Relaxed surfaces of HfTiO4 (P21212)

Miller indices refer to the conventional cell with roughly a = 4.8 Å, b = 5.1 Å, c = 5.7 Å. A slab's termination, or an adsorbate's site, needn't be the most stable one. Unless it was free, the lattice is the bulk crystal's, which may come from another functional.

A (012) slab (6 Hf, 24 O and 6 Ti atoms), relaxed in RPBE:
36
Lattice="4.7712 0 0 0 11.8039 0 0 0 21.9117" pbc="T T F"
O 2.897 1.263 7.419
O 3.435 4.059 7.53
O 3.435 9.944 7.52
O 4.513 6.762 7.558
Ti 2.394 2.726 8.35
Hf 4.695 8.647 8.352
Ti 4.428 5.223 8.49
Hf 2.543 11.395 8.557
O 1.152 4.188 9.076
O 1.022 10.222 9.055
O 1.634 7.587 9.206
O 1.172 1.326 9.261
O 3.355 2.785 10.004
O 3.463 5.724 10.073
O 3.93 8.615 10.205
O 3.659 11.514 10.247
Ti 2.474 7.388 10.679
Hf 4.708 1.396 10.793
Hf 2.323 4.282 11.118
Ti 0.089 10.094 11.233
O 1.274 5.968 11.665
O 1.544 8.867 11.707
O 1.077 11.758 11.839
O 0.969 2.893 11.908
O 3.558 4.352 12.651
O 4.019 9.895 12.706
O 3.538 1.489 12.836
O 3.407 7.26 12.856
Ti 2.043 0.455 13.422
Hf 0.158 6.087 13.355
Ti 0.008 2.952 13.562
Hf 2.309 8.835 13.559
O 1.049 1.619 14.382
O 1.049 7.537 14.392
O 2.128 10.72 14.353
O 0.512 4.415 14.493

A (012) slab with H added as an adsorbate (1 H, 12 Hf, 48 O and 12 Ti atoms, net moment 1 μB), relaxed in RPBE with the first 36 atoms held:
73
Lattice="9.5424 0 0 0 11.8039 0 0 0 21.9117" pbc="T T F"
O 2.897 1.263 6.169
O 7.668 1.263 6.169
O 3.435 4.059 6.28
O 8.206 4.059 6.28
O 4.513 6.762 6.308
O 9.285 6.762 6.308
O 3.435 9.944 6.27
O 8.206 9.944 6.27
Ti 2.394 2.726 7.1
Ti 7.165 2.726 7.1
Hf 4.695 8.647 7.102
Hf 9.466 8.647 7.102
Ti 4.428 5.223 7.24
Ti 9.2 5.223 7.24
Hf 2.543 11.395 7.307
Hf 7.314 11.395 7.307
O 1.152 4.188 7.826
O 5.923 4.188 7.826
O 1.022 10.222 7.805
O 5.793 10.222 7.805
O 1.172 1.326 8.011
O 5.943 1.326 8.011
O 1.634 7.587 7.956
O 6.405 7.587 7.956
O 3.355 2.785 8.754
O 8.126 2.785 8.754
O 3.463 5.724 8.823
O 8.234 5.724 8.823
O 3.93 8.615 8.955
O 8.701 8.615 8.955
O 3.659 11.514 8.997
O 8.43 11.514 8.997
Ti 2.474 7.388 9.429
Ti 7.246 7.388 9.429
Hf 4.708 1.396 9.543
Hf 9.48 1.396 9.543
Hf 2.343 4.299 9.878
Hf 7.09 4.288 9.853
Ti 0.069 10.081 9.986
Ti 4.845 10.088 9.997
O 1.275 5.943 10.447
O 6.041 5.956 10.443
O 6.298 8.845 10.487
O 1.521 8.858 10.471
O 1.067 11.773 10.614
O 5.849 11.797 10.632
O 0.981 2.907 10.665
O 5.705 2.906 10.661
O 8.303 4.336 11.412
O 3.579 4.385 11.479
O 3.998 9.936 11.499
O 8.77 9.899 11.479
O 3.524 1.49 11.606
O 8.303 1.5 11.6
O 3.429 7.297 11.553
O 8.184 7.263 11.71
Hf 0.176 6.098 12.144
Hf 4.908 6.158 12.087
Ti 1.986 0.43 12.206
Ti 6.8 0.496 12.194
Ti 4.664 2.858 12.261
Ti 9.535 2.965 12.298
Hf 2.309 8.866 12.295
Hf 7.077 8.869 12.316
O 6.88 10.766 13.127
O 1.027 1.624 13.151
O 5.835 1.737 13.17
O 1.139 7.501 13.168
O 5.812 7.543 13.172
O 2.052 10.715 13.154
O 0.461 4.412 13.281
O 5.12 4.505 13.456
H 5.759 4.432 14.18

A (012) slab with H added as an adsorbate (1 H, 12 Hf, 48 O and 12 Ti atoms, net moment 1 μB), relaxed in RPBE with the first 36 atoms held:
73
Lattice="9.5424 0 0 0 11.8039 0 0 0 21.9117" pbc="T T F"
O 2.897 1.263 6.169
O 7.668 1.263 6.169
O 3.435 4.059 6.28
O 8.206 4.059 6.28
O 4.513 6.762 6.308
O 9.285 6.762 6.308
O 3.435 9.944 6.27
O 8.206 9.944 6.27
Ti 2.394 2.726 7.1
Ti 7.165 2.726 7.1
Hf 4.695 8.647 7.102
Hf 9.466 8.647 7.102
Ti 4.428 5.223 7.24
Ti 9.2 5.223 7.24
Hf 2.543 11.395 7.307
Hf 7.314 11.395 7.307
O 1.152 4.188 7.826
O 5.923 4.188 7.826
O 1.022 10.222 7.805
O 5.793 10.222 7.805
O 1.172 1.326 8.011
O 5.943 1.326 8.011
O 1.634 7.587 7.956
O 6.405 7.587 7.956
O 3.355 2.785 8.754
O 8.126 2.785 8.754
O 3.463 5.724 8.823
O 8.234 5.724 8.823
O 3.93 8.615 8.955
O 8.701 8.615 8.955
O 3.659 11.514 8.997
O 8.43 11.514 8.997
Ti 2.474 7.388 9.429
Ti 7.246 7.388 9.429
Hf 4.708 1.396 9.543
Hf 9.48 1.396 9.543
Hf 2.304 4.307 9.856
Hf 7.114 4.289 9.865
Ti 4.951 10.085 9.928
Ti 0.055 10.079 10.011
O 1.204 5.946 10.46
O 6.135 5.976 10.512
O 6.365 8.755 10.503
O 1.538 8.891 10.545
O 5.91 0.004 10.613
O 1.049 11.773 10.63
O 0.968 2.883 10.683
O 5.743 2.928 10.663
O 3.528 4.348 11.415
O 8.391 4.444 11.397
O 8.66 9.896 11.425
O 3.378 7.198 11.453
O 4.168 9.893 11.516
O 3.542 1.48 11.573
O 8.307 1.546 11.664
Hf 4.893 6.081 12.103
Ti 2.064 0.451 12.163
Ti 6.801 0.453 12.215
Hf 0.123 5.953 12.174
Hf 2.563 8.904 12.23
Ti 0.034 2.883 12.344
Ti 4.776 2.964 12.307
O 8.276 7.318 12.367
Hf 6.977 8.859 12.419
O 5.787 1.627 13.148
O 2.155 10.711 13.1
O 1.096 1.614 13.172
O 5.276 4.424 13.248
O 5.565 7.629 13.158
O 6.875 10.742 13.205
O 0.472 4.366 13.348
O 1.426 7.418 13.364
H 0.984 7.694 14.183

A (012) slab with CO added as an adsorbate (1 C, 12 Hf, 49 O and 12 Ti atoms), relaxed in r2SCAN with the first 24 atoms held:
74
Lattice="9.4136 0 0 0 11.6226 0 0 0 21.8171" pbc="T T F"
O 2.913 1.249 6.201
O 7.623 1.25 6.203
O 3.394 4.022 6.294
O 8.1 4.025 6.295
O 4.431 6.673 6.306
O 9.139 6.675 6.31
O 3.347 9.798 6.305
O 8.064 9.803 6.304
Ti 2.365 2.698 7.085
Ti 7.074 2.699 7.087
Hf 4.622 8.521 7.103
Hf 9.333 8.523 7.1
Ti 4.38 5.169 7.252
Ti 9.086 5.17 7.254
Hf 2.482 11.241 7.329
Hf 7.189 11.241 7.329
O 1.152 4.149 7.849
O 5.859 4.149 7.85
O 1.613 7.49 7.908
O 6.311 7.492 7.916
O 0.97 10.095 7.866
O 5.674 10.095 7.853
O 1.157 1.332 7.974
O 5.864 1.331 7.972
O 3.319 2.779 8.717
O 8.026 2.782 8.718
O 3.427 5.673 8.802
O 8.134 5.669 8.806
O 3.866 8.504 8.937
O 8.576 8.5 8.932
O 3.587 11.367 8.989
O 8.296 11.361 8.987
Ti 2.417 7.321 9.408
Ti 7.139 7.304 9.397
Hf 4.635 1.409 9.504
Hf 9.336 1.401 9.503
Hf 2.282 4.247 9.799
Hf 6.985 4.241 9.804
Ti 0.102 9.955 9.921
Ti 4.772 9.97 9.919
O 1.232 5.908 10.322
O 5.937 5.905 10.317
O 1.519 8.763 10.401
O 6.209 8.768 10.384
O 1.078 11.603 10.506
O 5.78 11.602 10.512
O 0.963 2.871 10.591
O 5.675 2.867 10.598
O 3.519 4.314 11.331
O 8.21 4.322 11.347
O 8.027 7.174 11.431
O 3.936 9.797 11.398
O 8.657 9.794 11.395
O 3.507 1.502 11.472
O 8.213 1.498 11.468
O 3.317 7.164 11.476
Hf 0.123 6.029 11.976
Hf 4.837 6.023 11.977
Ti 2.022 0.483 12.057
Ti 6.736 0.471 12.062
Ti 4.72 2.947 12.227
Ti 0.016 2.953 12.22
Hf 6.992 8.75 12.199
Hf 2.291 8.736 12.288
O 1.043 1.631 13.018
O 5.753 1.621 13.017
O 0.954 7.483 13.02
O 5.724 7.461 13.015
O 2.046 10.609 13.019
O 6.765 10.586 13.015
O 0.569 4.402 13.105
O 5.252 4.397 13.122
C 3.65 8.637 14.415
O 4.144 8.754 15.415

A (012) slab with CO added as an adsorbate (1 C, 12 Hf, 49 O and 12 Ti atoms), relaxed in r2SCAN with the first 24 atoms held:
74
Lattice="9.4136 0 0 0 11.6226 0 0 0 21.8171" pbc="T T F"
O 2.913 1.249 6.201
O 7.623 1.25 6.203
O 3.394 4.022 6.294
O 8.1 4.025 6.295
O 4.431 6.673 6.306
O 9.139 6.675 6.31
O 3.347 9.798 6.305
O 8.064 9.803 6.304
Ti 2.365 2.698 7.085
Ti 7.074 2.699 7.087
Hf 4.622 8.521 7.103
Hf 9.333 8.523 7.1
Ti 4.38 5.169 7.252
Ti 9.086 5.17 7.254
Hf 2.482 11.241 7.329
Hf 7.189 11.241 7.329
O 1.152 4.149 7.849
O 5.859 4.149 7.85
O 1.613 7.49 7.908
O 6.311 7.492 7.916
O 0.97 10.095 7.866
O 5.674 10.095 7.853
O 1.157 1.332 7.974
O 5.864 1.331 7.972
O 3.316 2.787 8.717
O 8.024 2.782 8.722
O 3.432 5.667 8.81
O 8.131 5.661 8.807
O 3.869 8.502 8.934
O 8.578 8.497 8.932
O 3.592 11.367 8.985
O 8.291 11.362 8.993
Ti 2.432 7.304 9.396
Ti 7.142 7.293 9.393
Hf 4.636 1.426 9.521
Hf 9.338 1.407 9.499
Hf 2.287 4.243 9.813
Hf 6.969 4.222 9.82
Ti 0.075 9.967 9.911
Ti 4.783 9.979 9.906
O 1.233 5.907 10.322
O 5.942 5.911 10.313
O 1.516 8.77 10.374
O 6.225 8.776 10.37
O 1.07 11.599 10.5
O 5.787 11.606 10.507
O 0.965 2.869 10.59
O 5.649 2.876 10.61
O 8.218 4.32 11.346
O 3.5 1.477 11.437
O 3.504 4.333 11.369
O 3.325 7.184 11.443
O 3.965 9.784 11.395
O 8.682 9.775 11.407
O 8.212 1.506 11.469
O 8.025 7.178 11.465
Ti 2.03 0.477 12.041
Hf 0.13 6.033 11.983
Hf 4.848 6.053 11.97
Ti 6.722 0.501 12.058
Ti 0.012 2.954 12.216
Hf 2.273 8.756 12.203
Hf 6.977 8.767 12.198
Ti 4.675 2.976 12.308
O 1.054 1.635 13.012
O 5.745 1.649 13.034
O 1.013 7.466 13.009
O 5.699 7.495 13.005
O 2.089 10.602 13.003
O 6.79 10.619 12.998
O 0.58 4.397 13.108
O 5.331 4.435 13.102
C 3.256 2.948 14.218
O 2.788 3.066 15.229

A (012) slab with H2O added as an adsorbate (2 H, 12 Hf, 49 O and 12 Ti atoms), relaxed in r2SCAN with the first 24 atoms held:
75
Lattice="9.4136 0 0 0 11.6226 0 0 0 21.8171" pbc="T T F"
O 2.913 1.249 6.201
O 7.623 1.25 6.203
O 3.394 4.022 6.294
O 8.1 4.025 6.295
O 4.431 6.673 6.306
O 9.139 6.675 6.31
O 3.347 9.798 6.305
O 8.064 9.803 6.304
Ti 2.365 2.698 7.085
Ti 7.074 2.699 7.087
Hf 4.622 8.521 7.103
Hf 9.333 8.523 7.1
Ti 4.38 5.169 7.252
Ti 9.086 5.17 7.254
Hf 2.482 11.241 7.329
Hf 7.189 11.241 7.329
O 1.152 4.149 7.849
O 5.859 4.149 7.85
O 1.613 7.49 7.908
O 6.311 7.492 7.916
O 0.97 10.095 7.866
O 5.674 10.095 7.853
O 1.157 1.332 7.974
O 5.864 1.331 7.972
O 3.314 2.783 8.719
O 8.023 2.781 8.724
O 3.431 5.671 8.806
O 8.128 5.657 8.807
O 3.862 8.507 8.931
O 8.58 8.495 8.932
O 3.595 11.372 8.984
O 8.294 11.366 8.988
Ti 2.43 7.305 9.397
Ti 7.144 7.287 9.39
Hf 4.645 1.437 9.539
Hf 9.341 1.409 9.491
Hf 2.298 4.245 9.816
Hf 6.948 4.209 9.817
Ti 0.071 9.964 9.908
Ti 4.783 9.985 9.9
O 1.231 5.905 10.324
O 5.952 5.912 10.31
O 1.505 8.766 10.388
O 6.218 8.767 10.365
O 1.073 11.598 10.491
O 5.797 11.601 10.504
O 0.963 2.871 10.59
O 5.637 2.886 10.622
O 8.219 4.318 11.341
O 3.521 4.338 11.357
O 3.328 7.179 11.423
O 3.968 9.784 11.393
O 8.647 9.801 11.391
O 3.505 1.448 11.45
O 8.239 1.491 11.484
O 8.032 7.186 11.484
Ti 2.033 0.462 12.024
Hf 0.133 6.036 11.986
Hf 4.847 6.042 11.957
Ti 6.735 0.482 12.059
Ti 9.4 2.966 12.193
Hf 2.29 8.746 12.205
Hf 6.959 8.765 12.197
Ti 4.648 2.974 12.399
O 1.106 1.673 13.025
O 5.787 1.655 13.019
O 1.039 7.448 13.019
O 5.678 7.497 12.999
O 2.077 10.593 12.993
O 6.777 10.608 13.016
O 0.57 4.391 13.116
O 5.326 4.452 13.122
H 2.321 2.49 13.687
O 3.211 2.886 13.922
H 3.037 3.728 14.354

A (012) slab with H2O added as an adsorbate (2 H, 12 Hf, 49 O and 12 Ti atoms), relaxed in r2SCAN with the first 24 atoms held:
75
Lattice="9.4136 0 0 0 11.6226 0 0 0 21.8171" pbc="T T F"
O 2.913 1.249 6.201
O 7.623 1.25 6.203
O 3.394 4.022 6.294
O 8.1 4.025 6.295
O 4.431 6.673 6.306
O 9.139 6.675 6.31
O 3.347 9.798 6.305
O 8.064 9.803 6.304
Ti 2.365 2.698 7.085
Ti 7.074 2.699 7.087
Hf 4.622 8.521 7.103
Hf 9.333 8.523 7.1
Ti 4.38 5.169 7.252
Ti 9.086 5.17 7.254
Hf 2.482 11.241 7.329
Hf 7.189 11.241 7.329
O 1.152 4.149 7.849
O 5.859 4.149 7.85
O 1.613 7.49 7.908
O 6.311 7.492 7.916
O 0.97 10.095 7.866
O 5.674 10.095 7.853
O 1.157 1.332 7.974
O 5.864 1.331 7.972
O 3.319 2.779 8.717
O 8.032 2.781 8.715
O 3.425 5.679 8.796
O 8.135 5.668 8.809
O 3.866 8.507 8.938
O 8.578 8.494 8.934
O 3.589 11.376 8.982
O 8.304 11.359 8.97
Ti 7.14 7.304 9.393
Ti 2.397 7.355 9.432
Hf 4.638 1.412 9.502
Hf 9.331 1.385 9.5
Hf 6.996 4.229 9.802
Hf 2.269 4.261 9.769
Ti 0.186 9.929 9.91
Ti 4.747 9.972 9.926
O 1.229 5.916 10.32
O 5.92 5.886 10.295
O 1.523 8.753 10.434
O 6.192 8.762 10.413
O 1.096 11.599 10.489
O 5.778 11.6 10.521
O 0.965 2.877 10.577
O 5.682 2.86 10.605
O 3.536 4.324 11.3
O 8.197 4.313 11.361
O 7.973 7.135 11.428
O 3.854 9.837 11.365
O 8.637 9.83 11.354
O 3.519 1.504 11.49
O 8.224 1.487 11.457
O 3.329 7.158 11.482
Hf 4.781 5.939 11.907
Hf 0.123 6.041 11.971
Ti 2.02 0.462 12.058
Ti 6.757 0.462 12.053
Ti 4.731 2.906 12.238
Ti 0.033 2.961 12.206
Hf 7.089 8.795 12.159
Hf 2.384 8.708 12.5
O 1.045 1.632 13.003
O 5.791 1.62 13.024
O 0.853 7.535 12.988
O 1.98 10.62 13.039
O 6.775 10.582 13.028
O 0.609 4.412 13.074
O 5.219 4.383 13.128
O 5.748 7.448 13.072
H 4.994 7.865 13.624
O 3.619 8.334 14.069
H 3.571 8.786 14.913

A (012) slab with H2O added as an adsorbate (2 H, 12 Hf, 49 O and 12 Ti atoms), relaxed in r2SCAN with the first 24 atoms held:
75
Lattice="9.4136 0 0 0 11.6226 0 0 0 21.8171" pbc="T T F"
O 2.913 1.249 6.201
O 7.623 1.25 6.203
O 3.394 4.022 6.294
O 8.1 4.025 6.295
O 4.431 6.673 6.306
O 9.139 6.675 6.31
O 3.347 9.798 6.305
O 8.064 9.803 6.304
Ti 2.365 2.698 7.085
Ti 7.074 2.699 7.087
Hf 4.622 8.521 7.103
Hf 9.333 8.523 7.1
Ti 4.38 5.169 7.252
Ti 9.086 5.17 7.254
Hf 2.482 11.241 7.329
Hf 7.189 11.241 7.329
O 1.152 4.149 7.849
O 5.859 4.149 7.85
O 1.613 7.49 7.908
O 6.311 7.492 7.916
O 0.97 10.095 7.866
O 5.674 10.095 7.853
O 1.157 1.332 7.974
O 5.864 1.331 7.972
O 3.321 2.78 8.716
O 8.029 2.78 8.717
O 3.427 5.677 8.801
O 8.135 5.669 8.807
O 3.865 8.501 8.937
O 8.574 8.501 8.932
O 3.591 11.375 8.979
O 8.3 11.358 8.981
Ti 2.405 7.337 9.418
Ti 7.138 7.304 9.397
Hf 4.637 1.41 9.503
Hf 9.335 1.392 9.501
Hf 6.99 4.237 9.801
Hf 2.286 4.251 9.791
Ti 0.131 9.942 9.921
Ti 4.759 9.971 9.918
O 1.239 5.91 10.325
O 5.927 5.897 10.305
O 1.516 8.751 10.425
O 6.191 8.758 10.407
O 1.086 11.598 10.5
O 5.78 11.6 10.515
O 0.964 2.874 10.583
O 5.682 2.864 10.599
O 3.534 4.32 11.322
O 8.203 4.316 11.353
O 8.012 7.151 11.404
O 3.857 9.839 11.352
O 8.646 9.811 11.384
O 3.514 1.506 11.476
O 8.218 1.485 11.467
O 3.32 7.163 11.524
Hf 0.121 6.023 11.969
Hf 4.83 5.994 11.958
Ti 2.028 0.469 12.054
Ti 6.745 0.453 12.058
Ti 0.024 2.95 12.213
Ti 4.73 2.932 12.227
Hf 7.034 8.745 12.188
Hf 2.298 8.727 12.379
O 1.051 1.629 13.005
O 5.768 1.609 13.014
O 0.879 7.507 13.01
O 5.733 7.458 13.039
O 2.019 10.622 13.047
O 6.743 10.563 13.021
O 0.586 4.399 13.09
O 5.253 4.388 13.123
H 4.592 8.149 13.78
O 3.695 8.551 14.072
H 3.866 9.384 14.525

A (012) slab (12 Hf, 48 O and 12 Ti atoms), relaxed in r2SCAN with the first 24 atoms held:
72
Lattice="9.4136 0 0 0 11.6226 0 0 0 21.8171" pbc="T T F"
O 2.913 1.249 6.201
O 7.623 1.25 6.203
O 3.394 4.022 6.294
O 8.1 4.025 6.295
O 4.431 6.673 6.306
O 9.139 6.675 6.31
O 3.347 9.798 6.305
O 8.064 9.803 6.304
Ti 2.365 2.698 7.085
Ti 7.074 2.699 7.087
Hf 4.622 8.521 7.103
Hf 9.333 8.523 7.1
Ti 4.38 5.169 7.252
Ti 9.086 5.17 7.254
Hf 2.482 11.241 7.329
Hf 7.189 11.241 7.329
O 1.152 4.149 7.849
O 5.859 4.149 7.85
O 1.613 7.49 7.908
O 6.311 7.492 7.916
O 0.97 10.095 7.866
O 5.674 10.095 7.853
O 1.157 1.332 7.974
O 5.864 1.331 7.972
O 3.319 2.781 8.717
O 8.026 2.783 8.718
O 3.43 5.669 8.806
O 8.133 5.67 8.806
O 3.87 8.501 8.935
O 8.575 8.501 8.931
O 3.588 11.365 8.988
O 8.291 11.363 8.993
Ti 2.43 7.301 9.397
Ti 7.137 7.304 9.399
Hf 4.633 1.409 9.506
Hf 9.339 1.407 9.507
Hf 2.281 4.241 9.808
Hf 6.985 4.242 9.809
Ti 0.079 9.969 9.915
Ti 4.784 9.97 9.915
O 1.234 5.908 10.322
O 5.939 5.909 10.323
O 1.517 8.768 10.375
O 6.224 8.774 10.383
O 1.073 11.603 10.51
O 5.781 11.604 10.507
O 0.965 2.869 10.596
O 5.673 2.868 10.598
O 3.511 4.32 11.342
O 8.216 4.318 11.343
O 3.955 9.786 11.397
O 8.684 9.771 11.408
O 3.504 1.502 11.465
O 8.211 1.503 11.463
O 3.321 7.178 11.461
O 8.029 7.173 11.451
Hf 0.129 6.03 11.984
Hf 4.838 6.034 11.987
Ti 2.028 0.478 12.062
Ti 6.731 0.486 12.06
Ti 0.014 2.951 12.228
Ti 4.719 2.953 12.23
Hf 2.265 8.752 12.21
Hf 6.985 8.751 12.212
O 1.039 1.624 13.018
O 5.744 1.628 13.022
O 0.996 7.472 13.009
O 5.712 7.472 13.011
O 2.08 10.598 13.01
O 6.79 10.601 13
O 0.565 4.399 13.111
O 5.269 4.402 13.113
